Relaxed structures from a DFT study of Pd on Mo's site at the 1/2⟨111⟩ screw dislocation in Mo (Im-3m)

They can include metastable forms and reference structures, such as a clean host or a free molecule. Learned potentials proposed many of the starting structures, and made any amorphous part.

The defect in the dipole's cell (Mo692Pd), relaxed in PBEsol with the first 510 atoms held:
693
Lattice="26.8772 -24.396 1.3538 26.8772 24.396 -1.3538 0 0 8.1315" pbc="T T T"
Mo 27.551 21.079 -1.038
Mo 37.763 12.198 -0.619
Mo 14.741 12.197 -0.55
Mo 18.612 9.994 -0.378
Mo 33.944 9.976 -0.445
Mo 18.611 14.401 -0.379
Mo 33.944 14.419 -0.445
Mo 18.619 5.584 -0.28
Mo 22.465 7.778 -0.258
Mo 30.125 7.75 -0.296
Mo 26.304 9.98 -0.275
Mo 22.466 12.197 -0.3
Mo 30.128 12.197 -0.337
Mo 26.304 14.414 -0.275
Mo 22.464 16.616 -0.258
Mo 30.125 16.645 -0.294
Mo 30.104 3.303 -0.164
Mo 26.291 5.543 -0.197
Mo 26.291 18.851 -0.195
Mo 30.104 21.093 -0.162
Mo 18.591 1.157 -0.052
Mo 9.552 3.385 -0.087
Mo 22.445 3.35 -0.132
Mo 44.13 5.527 -0.096
Mo 26.25 1.105 -0.048
Mo 26.25 23.29 -0.046
Mo 40.315 3.336 0.076
Mo 9.573 7.785 0.066
Mo 33.864 -3.379 0.217
Mo 18.54 -3.298 0.217
Mo 37.721 -1.165 0.218
Mo 14.756 -1.093 0.219
Mo 40.31 7.77 0.152
Mo 46.767 -3.369 0.291
Mo 13.46 5.582 0.335
Mo 13.452 9.99 0.295
Mo 36.489 9.981 0.348
Mo 36.489 14.414 0.348
Mo 42.921 -1.168 0.367
Mo 4.481 -1.073 0.375
Mo 50.574 -1.123 0.409
Mo 36.49 5.544 0.408
Mo 14.707 -5.544 0.492
Mo 46.715 1.072 0.525
Mo 8.275 1.167 0.533
Mo 17.328 7.789 0.514
Mo 32.672 7.75 0.537
Mo 17.321 12.197 0.467
Mo 32.672 12.197 0.495
Mo 32.671 16.646 0.538
Mo 37.745 -9.991 0.606
Mo 37.737 -5.582 0.565
Mo 21.183 9.991 0.593
Mo 28.854 9.975 0.601
Mo 25.027 12.197 0.622
Mo 21.183 14.403 0.593
Mo 28.854 14.42 0.602
Mo 10.887 -7.77 0.749
Mo 36.44 1.092 0.681
Mo 13.476 1.164 0.683
Mo 32.656 3.297 0.683
Mo 17.332 3.379 0.684
Mo 28.844 5.531 0.683
Mo 21.181 5.573 0.682
Mo 25.023 7.767 0.661
Mo 25.022 16.627 0.661
Mo 21.18 18.821 0.681
Mo 28.843 18.864 0.685
Mo 41.624 -7.786 0.834
Mo 10.882 -3.336 0.824
Mo 28.804 1.088 0.845
Mo 24.998 3.333 0.777
Mo 42.866 3.307 0.773
Mo 8.274 5.585 0.841
Mo 24.997 21.062 0.779
Mo 24.946 -1.106 0.948
Mo 21.143 1.14 0.86
Mo 42.856 7.758 0.922
Mo 7.066 -5.528 0.996
Mo 41.644 -3.385 0.987
Mo 32.605 -1.158 0.952
Mo 17.288 -1.068 1.019
Mo 45.495 -5.585 1.072
Mo 39.037 1.108 1.125
Mo 12.16 3.405 1.129
Mo 39.036 5.555 1.128
Mo 12.16 7.783 1.13
Mo 39.037 9.986 1.128
Mo 49.321 -3.351 1.222
Mo 7.031 -1.067 1.238
Mo 17.254 -5.528 1.26
Mo 36.428 -3.385 1.264
Mo 45.468 -1.158 1.301
Mo 35.217 7.758 1.334
Mo 16.033 9.992 1.327
Mo 35.216 12.198 1.302
Mo 16.033 14.403 1.326
Mo 35.217 16.638 1.335
Mo 36.449 -7.785 1.418
Mo 13.438 -3.337 1.432
Mo 3.176 1.141 1.397
Mo 49.269 1.088 1.41
Mo 16.046 5.584 1.418
Mo 31.4 9.973 1.448
Mo 31.4 14.422 1.449
Mo 13.434 -12.198 1.52
Mo 13.433 -7.771 1.506
Mo 35.207 3.307 1.482
Mo 31.394 5.524 1.536
Mo 19.9 7.787 1.502
Mo 23.747 9.985 1.53
Mo 19.897 12.197 1.456
Mo 27.58 12.197 1.513
Mo 23.747 14.409 1.53
Mo 19.899 16.607 1.502
Mo 31.394 18.871 1.538
Mo 40.328 -9.991 1.648
Mo 41.633 1.091 1.572
Mo 10.846 1.166 1.581
Mo 45.417 3.297 1.571
Mo 6.988 3.379 1.576
Mo 19.891 3.368 1.649
Mo 23.737 5.558 1.61
Mo 27.576 7.757 1.552
Mo 27.576 16.637 1.553
Mo 23.736 18.836 1.611
Mo 40.336 -5.583 1.687
Mo 31.358 1.073 1.729
Mo 16.045 1.166 1.726
Mo 27.551 3.316 1.671
Mo 27.551 21.079 1.672
Mo 27.5 -23.273 1.845
Mo 9.613 -5.544 1.763
Mo 27.5 -1.123 1.845
Mo 23.697 1.122 1.766
Mo 41.583 5.543 1.848
Mo 44.204 -7.79 1.866
Mo 35.151 -1.167 1.885
Mo 19.838 -1.074 1.882
Mo 10.861 5.582 1.923
Mo 41.585 9.981 1.909
Mo 44.208 -3.379 2.035
Mo 5.78 -3.297 2.04
Mo 40.35 -1.167 2.029
Mo 9.564 -1.092 2.039
Mo 15.989 -3.308 2.129
Mo 37.763 7.77 2.105
Mo 37.763 12.198 2.091
Mo 35.15 -5.585 2.193
Mo 1.927 -1.089 2.201
Mo 48.02 -1.142 2.214
Mo 37.759 3.336 2.178
Mo 14.747 7.785 2.193
Mo 14.741 12.197 2.161
Mo 15.98 -7.759 2.277
Mo 51.823 1.105 2.303
Mo 5.729 1.157 2.31
Mo 14.768 3.384 2.347
Mo 18.612 9.994 2.332
Mo 33.944 9.976 2.265
Mo 18.611 14.401 2.332
Mo 33.944 14.419 2.266
Mo 44.165 1.067 2.373
Mo 33.943 5.527 2.351
Mo 18.619 5.584 2.431
Mo 30.125 7.75 2.415
Mo 26.304 9.98 2.436
Mo 22.466 12.197 2.411
Mo 30.128 12.197 2.373
Mo 26.304 14.414 2.436
Mo 30.125 16.645 2.417
Mo 39.037 -12.198 2.483
Mo 12.16 -9.986 2.483
Mo 39.036 -7.784 2.481
Mo 12.16 -5.555 2.483
Mo 39.037 -3.406 2.482
Mo 12.159 -1.109 2.486
Mo 30.104 3.303 2.546
Mo 26.291 5.543 2.514
Mo 22.465 7.778 2.452
Mo 22.464 16.616 2.452
Mo 26.291 18.851 2.515
Mo 30.104 21.093 2.549
Mo 33.908 1.067 2.592
Mo 9.552 3.385 2.624
Mo 22.445 3.35 2.579
Mo 44.13 5.527 2.615
Mo 26.25 1.105 2.663
Mo 18.591 1.157 2.659
Mo 26.25 23.29 2.665
Mo 42.922 -5.586 2.769
Mo 8.331 -3.307 2.838
Mo 22.392 -1.089 2.766
Mo 30.053 -1.141 2.751
Mo 40.315 3.336 2.786
Mo 9.573 7.785 2.777
Mo 33.864 -3.379 2.928
Mo 18.54 -3.298 2.928
Mo 37.721 -1.165 2.929
Mo 14.756 -1.093 2.93
Mo 40.31 7.77 2.862
Mo 46.767 -3.369 3.001
Mo 13.46 5.582 3.046
Mo 13.452 9.99 3.005
Mo 42.921 -1.168 3.078
Mo 4.481 -1.073 3.086
Mo 50.574 -1.123 3.12
Mo 36.49 5.544 3.118
Mo 36.489 9.981 3.058
Mo 36.489 14.414 3.059
Mo 14.707 -5.544 3.203
Mo 46.715 1.072 3.236
Mo 8.275 1.167 3.243
Mo 17.328 7.789 3.224
Mo 32.672 7.75 3.247
Mo 17.321 12.197 3.178
Mo 32.672 12.197 3.205
Mo 32.671 16.646 3.249
Mo 37.745 -14.406 3.317
Mo 14.708 -9.982 3.263
Mo 37.745 -9.991 3.316
Mo 37.737 -5.582 3.276
Mo 21.183 9.991 3.303
Mo 28.854 9.975 3.312
Mo 25.027 12.197 3.332
Mo 21.183 14.403 3.303
Mo 28.854 14.42 3.313
Mo 36.441 1.092 3.392
Mo 13.476 1.164 3.394
Mo 32.656 3.297 3.394
Mo 17.332 3.379 3.394
Mo 28.844 5.531 3.393
Mo 21.181 5.573 3.393
Mo 25.023 7.767 3.371
Mo 25.022 16.627 3.372
Mo 21.18 18.821 3.392
Mo 28.844 18.864 3.396
Mo 10.887 -7.77 3.459
Mo 41.624 -7.786 3.545
Mo 10.882 -3.336 3.535
Mo 24.998 3.333 3.488
Mo 42.866 3.307 3.483
Mo 24.997 21.062 3.489
Mo 21.143 1.14 3.571
Mo 28.804 1.088 3.556
Mo 8.274 5.585 3.552
Mo 42.856 7.758 3.633
Mo 7.066 -5.528 3.707
Mo 41.644 -3.385 3.697
Mo 32.605 -1.158 3.663
Mo 17.288 -1.068 3.73
Mo 24.946 -1.106 3.658
Mo 45.495 -5.585 3.782
Mo 39.037 1.108 3.835
Mo 12.16 3.405 3.839
Mo 39.036 5.555 3.839
Mo 12.16 7.783 3.84
Mo 39.037 9.986 3.839
Mo 49.321 -3.351 3.932
Mo 7.031 -1.067 3.949
Mo 17.254 -5.528 3.97
Mo 36.429 -3.385 3.975
Mo 45.468 -1.158 4.011
Mo 35.217 7.758 4.045
Mo 16.033 9.992 4.037
Mo 35.216 12.198 4.013
Mo 16.033 14.403 4.036
Mo 35.217 16.638 4.045
Mo 36.449 -7.785 4.129
Mo 13.438 -3.337 4.143
Mo 3.176 1.141 4.108
Mo 49.269 1.088 4.12
Mo 16.046 5.584 4.129
Mo 13.434 -12.198 4.23
Mo 13.433 -7.771 4.217
Mo 35.207 3.307 4.193
Mo 31.394 5.524 4.246
Mo 19.9 7.787 4.213
Mo 23.747 9.985 4.24
Mo 31.4 9.973 4.158
Mo 19.897 12.197 4.166
Mo 27.58 12.197 4.223
Mo 23.747 14.409 4.24
Mo 31.4 14.422 4.159
Mo 19.899 16.607 4.212
Mo 31.394 18.871 4.248
Mo 41.633 1.091 4.283
Mo 10.846 1.166 4.292
Mo 45.417 3.297 4.281
Mo 6.988 3.379 4.286
Mo 23.737 5.558 4.321
Mo 27.576 7.757 4.262
Mo 27.576 16.637 4.264
Mo 23.736 18.836 4.321
Mo 40.328 -9.991 4.359
Mo 40.336 -5.583 4.398
Mo 31.358 1.073 4.439
Mo 16.045 1.166 4.437
Mo 27.551 3.316 4.381
Mo 19.891 3.368 4.359
Mo 27.551 21.079 4.383
Mo 9.613 -5.544 4.473
Mo 23.697 1.122 4.476
Mo 27.5 -23.273 4.556
Mo 44.204 -7.79 4.576
Mo 35.151 -1.167 4.596
Mo 19.838 -1.074 4.593
Mo 27.5 -1.123 4.556
Mo 41.583 5.543 4.558
Mo 10.861 5.582 4.634
Mo 41.585 9.981 4.619
Mo 44.209 -3.379 4.746
Mo 40.351 -1.167 4.739
Mo 9.564 -1.092 4.749
Mo 5.78 -3.298 4.751
Mo 15.989 -3.308 4.839
Mo 37.763 7.77 4.815
Mo 37.763 12.198 4.802
Mo 35.15 -5.585 4.903
Mo 1.927 -1.089 4.911
Mo 48.02 -1.142 4.924
Mo 37.759 3.336 4.889
Mo 14.747 7.785 4.903
Mo 14.741 12.197 4.871
Mo 15.98 -7.759 4.987
Mo 51.823 1.105 5.013
Mo 5.729 1.157 5.021
Mo 18.612 9.994 5.043
Mo 33.944 9.976 4.976
Mo 18.611 14.401 5.042
Mo 33.944 14.419 4.976
Mo 44.165 1.067 5.083
Mo 14.768 3.384 5.058
Mo 33.943 5.527 5.062
Mo 18.619 5.584 5.141
Mo 30.125 7.75 5.125
Mo 26.304 9.98 5.146
Mo 22.466 12.197 5.121
Mo 30.128 12.197 5.084
Mo 26.304 14.414 5.146
Mo 30.125 16.645 5.127
Mo 39.037 -12.198 5.193
Mo 12.16 -9.986 5.193
Mo 39.036 -7.784 5.192
Mo 12.16 -5.555 5.193
Mo 39.037 -3.406 5.193
Mo 12.159 -1.109 5.196
Mo 26.291 5.543 5.224
Mo 22.465 7.778 5.163
Mo 22.464 16.616 5.163
Mo 26.291 18.851 5.226
Mo 33.908 1.067 5.302
Mo 30.104 3.303 5.257
Mo 9.552 3.385 5.334
Mo 22.445 3.35 5.289
Mo 44.13 5.527 5.325
Mo 30.104 21.093 5.259
Mo 26.25 1.105 5.373
Mo 18.591 1.157 5.369
Mo 26.25 23.29 5.375
Mo 42.922 -5.586 5.48
Mo 8.331 -3.307 5.549
Mo 22.392 -1.089 5.476
Mo 30.053 -1.141 5.462
Mo 40.315 3.336 5.497
Mo 9.573 7.785 5.487
Mo 33.864 -3.379 5.638
Mo 18.54 -3.298 5.638
Mo 37.721 -1.164 5.639
Mo 14.756 -1.093 5.64
Mo 40.31 7.77 5.573
Mo 46.767 -3.369 5.712
Mo 13.452 9.99 5.716
Mo 42.921 -1.168 5.788
Mo 4.481 -1.073 5.796
Mo 50.574 -1.123 5.83
Mo 36.49 5.544 5.829
Mo 13.46 5.582 5.756
Mo 36.489 9.981 5.769
Mo 36.489 14.414 5.769
Mo 14.707 -5.544 5.913
Mo 46.715 1.072 5.946
Mo 17.328 7.789 5.935
Mo 17.321 12.197 5.888
Mo 32.672 12.197 5.916
Mo 37.745 -14.406 6.027
Mo 14.708 -9.982 5.973
Mo 37.745 -9.991 6.027
Mo 37.737 -5.582 5.986
Mo 8.275 1.167 5.954
Mo 32.672 7.75 5.958
Mo 21.183 9.991 6.014
Mo 28.854 9.975 6.022
Mo 25.027 12.197 6.043
Mo 21.183 14.403 6.014
Mo 28.854 14.42 6.024
Mo 32.671 16.646 5.96
Mo 36.44 1.092 6.102
Mo 13.476 1.164 6.105
Mo 32.656 3.297 6.104
Mo 17.332 3.379 6.105
Mo 28.844 5.531 6.104
Mo 21.181 5.573 6.103
Mo 25.023 7.767 6.082
Mo 25.022 16.627 6.083
Mo 21.18 18.821 6.103
Mo 28.844 18.864 6.107
Mo 10.887 -7.77 6.17
Mo 10.882 -3.336 6.245
Mo 24.998 3.333 6.198
Mo 42.866 3.307 6.194
Mo 24.997 21.062 6.2
Mo 41.624 -7.786 6.255
Mo 21.143 1.14 6.281
Mo 28.804 1.088 6.266
Mo 8.274 5.585 6.262
Mo 42.856 7.758 6.343
Mo 7.066 -5.528 6.417
Mo 41.644 -3.385 6.408
Mo 32.605 -1.158 6.374
Mo 17.288 -1.068 6.44
Mo 24.946 -1.106 6.369
Mo 45.495 -5.585 6.493
Mo 39.037 1.108 6.546
Mo 39.036 5.555 6.55
Mo 39.037 9.986 6.549
Mo 49.321 -3.351 6.643
Mo 12.16 3.405 6.55
Mo 12.16 7.783 6.551
Mo 17.254 -5.528 6.681
Mo 36.428 -3.385 6.685
Mo 45.468 -1.158 6.722
Mo 7.031 -1.067 6.659
Mo 16.033 9.992 6.748
Mo 35.216 12.198 6.724
Mo 16.033 14.403 6.747
Mo 36.449 -7.785 6.839
Mo 3.176 1.141 6.819
Mo 49.269 1.088 6.83
Mo 16.046 5.584 6.839
Mo 35.217 7.758 6.756
Mo 35.217 16.638 6.756
Mo 13.434 -12.198 6.941
Mo 13.433 -7.771 6.927
Mo 13.438 -3.337 6.854
Mo 35.207 3.307 6.903
Mo 19.9 7.787 6.924
Mo 31.4 9.973 6.869
Mo 19.897 12.197 6.877
Mo 27.58 12.197 6.934
Mo 31.4 14.422 6.87
Mo 19.899 16.607 6.923
Mo 41.633 1.091 6.994
Mo 10.846 1.166 7.003
Mo 45.417 3.297 6.992
Mo 6.988 3.379 6.997
Mo 31.394 5.524 6.957
Mo 23.737 5.558 7.032
Mo 27.576 7.757 6.973
Mo 23.747 9.985 6.951
Mo 23.747 14.409 6.951
Mo 27.576 16.637 6.974
Mo 23.736 18.836 7.032
Mo 31.394 18.871 6.959
Mo 40.328 -9.991 7.069
Mo 40.336 -5.583 7.108
Mo 31.358 1.073 7.149
Mo 16.045 1.166 7.148
Mo 27.551 3.316 7.092
Mo 19.891 3.368 7.07
Mo 9.613 -5.544 7.184
Mo 23.697 1.122 7.187
Mo 27.5 -23.273 7.266
Mo 44.204 -7.79 7.287
Mo 35.152 -1.167 7.306
Mo 19.838 -1.074 7.304
Mo 27.5 -1.123 7.266
Mo 41.583 5.543 7.269
Mo 10.861 5.582 7.345
Mo 41.585 9.981 7.329
Mo 40.351 -1.167 7.449
Mo 44.209 -3.379 7.457
Mo 5.78 -3.297 7.462
Mo 15.989 -3.308 7.55
Mo 9.564 -1.092 7.46
Mo 37.763 7.77 7.526
Mo 35.15 -5.585 7.614
Mo 1.927 -1.089 7.622
Mo 48.02 -1.142 7.634
Mo 37.759 3.336 7.599
Mo 14.747 7.785 7.614
Mo 15.98 -7.759 7.698
Mo 51.823 1.105 7.724
Mo 5.729 1.157 7.732
Mo 44.165 1.067 7.793
Mo 14.768 3.384 7.769
Mo 33.943 5.527 7.772
Mo 39.037 -12.198 7.903
Mo 12.16 -9.986 7.904
Mo 39.036 -7.784 7.902
Mo 12.16 -5.555 7.904
Mo 39.037 -3.406 7.904
Mo 12.159 -1.109 7.907
Mo 33.908 1.067 8.012
Mo 42.922 -5.586 8.191
Mo 22.392 -1.089 8.187
Mo 30.053 -1.141 8.172
Mo 8.33 -3.307 8.26
Mo 37.745 -14.406 8.737
Mo 14.708 -9.982 8.684
Mo 4.43 3.368 0.609
Mo 46.68 5.525 0.72
Mo 28.752 -3.35 1.032
Mo 24.905 -18.851 1.095
Mo 24.905 -5.545 1.096
Mo 21.093 -3.305 1.065
Mo 32.579 -18.812 1.181
Mo 21.073 -16.646 1.194
Mo 28.739 -16.629 1.152
Mo 24.913 -14.38 1.197
Mo 21.057 -12.198 1.233
Mo 28.686 -12.198 1.226
Mo 24.913 -10.016 1.198
Mo 21.073 -7.751 1.195
Mo 28.738 -7.767 1.152
Mo 32.578 -5.583 1.18
Mo 17.252 -14.42 1.344
Mo 32.584 -14.401 1.278
Mo 17.252 -9.977 1.345
Mo 32.584 -9.996 1.278
Mo 36.455 -12.198 1.45
Mo 23.646 -21.079 1.938
Mo 23.646 -3.318 1.94
Mo 27.459 -18.835 2
Mo 27.459 -5.562 2
Mo 31.306 -3.368 1.962
Mo 23.621 -16.639 2.054
Mo 31.295 -16.606 2.109
Mo 27.472 -14.454 2.064
Mo 23.572 -12.198 2.085
Mo 27.472 -9.941 2.064
Mo 23.62 -7.757 2.056
Mo 31.294 -7.79 2.109
Mo 19.803 -5.526 2.076
Mo 19.8 -14.422 2.162
Mo 31.301 -12.198 2.153
Mo 19.8 -9.975 2.163
Mo 35.163 -14.404 2.286
Mo 15.981 -12.198 2.309
Mo 35.163 -9.993 2.285
Mo 47.969 3.302 2.418
Mo 26.199 -21.062 2.832
Mo 26.198 -3.334 2.833
Mo 22.353 -18.866 2.927
Mo 30.017 -18.823 2.928
Mo 26.174 -16.627 2.947
Mo 26.173 -7.768 2.948
Mo 30.016 -5.573 2.927
Mo 22.352 -5.531 2.929
Mo 22.343 -14.421 3.009
Mo 30.013 -14.404 3.018
Pd 26.189 -12.198 2.993
Mo 22.343 -9.976 3.009
Mo 30.013 -9.992 3.018
Mo 18.525 -16.647 3.072
Mo 33.869 -16.606 3.098
Mo 18.525 -12.198 3.114
Mo 33.877 -12.198 3.144
Mo 18.525 -7.751 3.074
Mo 33.868 -7.79 3.097
Mo 4.429 3.369 3.32
Mo 46.68 5.524 3.43
Mo 28.752 -21.045 3.742
Mo 28.751 -3.351 3.742
Mo 24.906 -18.849 3.805
Mo 24.906 -5.547 3.807
Mo 21.092 -3.304 3.775
Mo 32.578 -18.811 3.892
Mo 21.073 -16.644 3.904
Mo 28.732 -16.617 3.87
Mo 24.867 -14.455 3.896
Mo 28.782 -12.198 3.928
Mo 24.867 -9.941 3.898
Mo 21.073 -7.753 3.906
Mo 28.732 -7.779 3.87
Mo 32.577 -5.585 3.89
Mo 32.583 -14.402 3.989
Mo 21.07 -12.198 3.95
Mo 32.582 -9.995 3.988
Mo 17.254 -14.42 4.054
Mo 17.254 -9.977 4.055
Mo 36.456 -12.198 4.161
Mo 23.645 -21.081 4.649
Mo 27.461 -18.835 4.71
Mo 27.46 -5.561 4.711
Mo 31.305 -3.369 4.673
Mo 23.645 -3.316 4.651
Mo 23.614 -16.649 4.772
Mo 31.296 -16.608 4.819
Mo 27.427 -14.372 4.765
Mo 23.657 -12.198 4.785
Mo 27.427 -10.023 4.765
Mo 31.295 -7.788 4.819
Mo 23.614 -7.747 4.773
Mo 19.802 -5.525 4.786
Mo 19.798 -14.422 4.873
Mo 31.314 -12.198 4.871
Mo 19.798 -9.975 4.873
Mo 35.164 -14.403 4.996
Mo 15.982 -12.198 5.019
Mo 35.164 -9.993 4.995
Mo 47.97 3.304 5.129
Mo 26.199 -21.061 5.542
Mo 26.198 -3.335 5.544
Mo 22.353 -18.865 5.638
Mo 30.016 -18.822 5.639
Mo 30.016 -5.574 5.638
Mo 22.353 -5.532 5.641
Mo 26.176 -16.627 5.659
Mo 22.341 -14.419 5.72
Mo 30.013 -14.406 5.73
Mo 26.169 -12.198 5.741
Mo 22.341 -9.977 5.721
Mo 30.013 -9.99 5.73
Mo 26.176 -7.768 5.66
Mo 18.527 -16.647 5.783
Mo 33.869 -16.605 5.809
Mo 18.526 -12.198 5.825
Mo 18.527 -7.751 5.784
Mo 33.868 -7.791 5.807
Mo 33.874 -12.198 5.857
Mo 4.429 3.37 6.031
Mo 46.679 5.524 6.141
Mo 28.752 -21.046 6.452
Mo 24.905 -18.852 6.516
Mo 24.905 -5.544 6.517
Mo 21.093 -3.306 6.486
Mo 28.751 -3.35 6.452
Mo 32.579 -18.811 6.602
Mo 21.072 -16.646 6.615
Mo 28.724 -16.603 6.571
Mo 24.892 -14.416 6.595
Mo 28.733 -12.198 6.623
Mo 24.892 -9.98 6.596
Mo 21.072 -7.75 6.616
Mo 28.724 -7.793 6.572
Mo 32.579 -5.585 6.6
Mo 32.586 -14.401 6.7
Mo 21.084 -12.198 6.651
Mo 32.585 -9.996 6.7
Mo 17.253 -14.421 6.764
Mo 17.253 -9.976 6.765
Mo 36.454 -12.198 6.871
Mo 23.646 -21.08 7.36
Mo 27.461 -18.837 7.42
Mo 27.461 -5.56 7.421
Mo 31.305 -3.371 7.383
Mo 23.646 -3.316 7.362
Mo 23.628 -16.625 7.485
Mo 31.297 -16.609 7.53
Mo 27.45 -14.412 7.5
Mo 23.616 -12.198 7.519
Mo 27.449 -9.984 7.5
Mo 23.628 -7.771 7.486
Mo 31.296 -7.787 7.529
Mo 19.802 -5.525 7.497
Mo 19.797 -14.422 7.583
Mo 31.283 -12.198 7.583
Mo 19.797 -9.975 7.584
Mo 35.164 -14.404 7.707
Mo 15.983 -12.198 7.73
Mo 35.164 -9.992 7.706
Mo 47.97 3.303 7.84
Mo 26.2 -21.061 8.253
Mo 22.353 -18.865 8.347
Mo 30.016 -18.821 8.347
Mo 30.015 -5.575 8.346
Mo 22.353 -5.532 8.349
Mo 26.199 -3.335 8.254
Mo 26.172 -16.629 8.367
Mo 22.344 -14.422 8.428
Mo 30.014 -14.402 8.438
Mo 26.169 -12.198 8.37
Mo 22.344 -9.974 8.429
Mo 30.014 -9.994 8.438
Mo 26.172 -7.767 8.368
Mo 18.526 -16.645 8.493
Mo 33.868 -16.606 8.519
Mo 18.525 -12.198 8.534
Mo 18.526 -7.752 8.495
Mo 33.867 -7.79 8.518
Mo 33.876 -12.198 8.565
Mo 28.753 -21.046 9.163
